Relaxed structures: KNS3

In KNS3, a fraction x of the K atoms was replaced by Ag. Every composition used one cell of 10 atoms with 2 of these sites, and the atoms and the lattice relaxed.

KNS3 (R3m), relaxed in r2SCAN (our DFT code):
{"group": "R3m", "cell": {"a": 6.611, "c": 9.596}, "sites": [["K", "3a", 0, 0, 0.0939], ["N", "3a", 0, 0, 0.4296], ["S", "9b", 0.0405, 0.5203, 0.0945]]}

KNS3 (R3m), relaxed in SOGGA (VASP):
{"group": "R3m", "cell": {"a": 6.475, "c": 9.092}, "sites": [["K", "3a", 0, 0, 0.0883], ["N", "3a", 0, 0, 0.4307], ["S", "9b", 0.0356, 0.5178, 0.096]]}

KNS3 (R3m), relaxed in r2SCAN+SOC (our DFT code):
{"group": "R3m", "cell": {"a": 6.609, "c": 9.595}, "sites": [["K", "3a", 0, 0, 0.0939], ["N", "3a", 0, 0, 0.4296], ["S", "9b", 0.0404, 0.5202, 0.0945]]}

KNS3 (R3m), relaxed in HISS (our DFT code):
{"group": "R3m", "cell": {"a": 6.659, "c": 10.163}, "sites": [["K", "3a", 0, 0, 0.1034], ["N", "3a", 0, 0, 0.427], ["S", "9b", 0.0468, 0.5234, 0.0922]]}

KNS3 (R3m), relaxed in rev-vdW-DF2 (CP2K):
{"group": "R3m", "cell": {"a": 6.545, "c": 9.296}, "sites": [["K", "3a", 0, 0, 0.0904], ["N", "3a", 0, 0, 0.4306], ["S", "9b", 0.0333, 0.5166, 0.0953]]}

KAgN2S6 (R3m), unstable to distortion according to a learned potential, relaxed in PBEsol (our DFT code) (doubtful: two programs disagree under PBEsol):
{"group": "R3m", "cell": {"a": 6.114, "c": 19.507}, "sites": [["Ag", "3a", 0, 0, 0.0046], ["K", "3a", 0, 0, 0.4741], ["N", "3a", 0, 0, 0.2812], ["N", "3a", 0, 0, 0.7704], ["S", "9b", 0.0153, 0.5077, 0.4383], ["S", "9b", 0.0189, 0.5094, 0.9493]]}

KAgN2S6 (R3m), unstable to distortion according to a learned potential, relaxed in SOGGA (VASP):
{"group": "R3m", "cell": {"a": 6.122, "c": 18.208}, "sites": [["Ag", "3a", 0, 0, 0.9969], ["K", "3a", 0, 0, 0.5385], ["N", "3a", 0, 0, 0.2251], ["N", "3a", 0, 0, 0.7196], ["S", "9b", 0.1752, 0.3504, 0.89], ["S", "9b", 0.1768, 0.3537, 0.3856]]}

KAgN2S6 (R3m), unstable to distortion according to a learned potential, relaxed in r2SCAN+SOC (our DFT code):
{"group": "R3m", "cell": {"a": 6.236, "c": 19.883}, "sites": [["Ag", "3a", 0, 0, 0.0027], ["K", "3a", 0, 0, 0.4741], ["N", "3a", 0, 0, 0.281], ["N", "3a", 0, 0, 0.771], ["S", "9b", 0.0221, 0.5111, 0.4392], ["S", "9b", 0.0253, 0.5126, 0.9489]]}

KAgN2S6 (R3m), unstable to distortion according to a learned potential, relaxed in rev-vdW-DF2 (CP2K) (doubtful: it relaxed to a cell whose proportions differ from the given one's by over 8%):
{"group": "R3m", "cell": {"a": 6.274, "c": 18.372}, "sites": [["Ag", "3a", 0, 0, 0.006], ["K", "3a", 0, 0, 0.5434], ["N", "3a", 0, 0, 0.2217], ["N", "3a", 0, 0, 0.7194], ["S", "9b", 0.1766, 0.3532, 0.8867], ["S", "9b", 0.1778, 0.3555, 0.3854]]}

AgNS3 (R3m), relaxed in r2SCAN (our DFT code):
{"group": "R3m", "cell": {"a": 6.034, "c": 9.5}, "sites": [["Ag", "3a", 0, 0, 0.0084], ["N", "3a", 0, 0, 0.4518], ["S", "9b", 0.0147, 0.5073, 0.1156]]}

AgNS3 (R3m), relaxed in PBEsol (our DFT code):
{"group": "R3m", "cell": {"a": 5.911, "c": 9.261}, "sites": [["Ag", "3a", 0, 0, 0.0057], ["N", "3a", 0, 0, 0.4519], ["S", "9b", 0.0075, 0.5038, 0.1164]]}

AgNS3 (R3m), relaxed in SOGGA (VASP):
{"group": "R3m", "cell": {"a": 5.872, "c": 8.979}, "sites": [["Ag", "3a", 0, 0, 0.0141], ["N", "3a", 0, 0, 0.4493], ["S", "9b", 0.0069, 0.5034, 0.1145]]}

AgNS3 (R3m), relaxed in r2SCAN+SOC (our DFT code):
{"group": "R3m", "cell": {"a": 6.03, "c": 9.538}, "sites": [["Ag", "3a", 0, 0, 0.0067], ["N", "3a", 0, 0, 0.4523], ["S", "9b", 0.0144, 0.5072, 0.116]]}
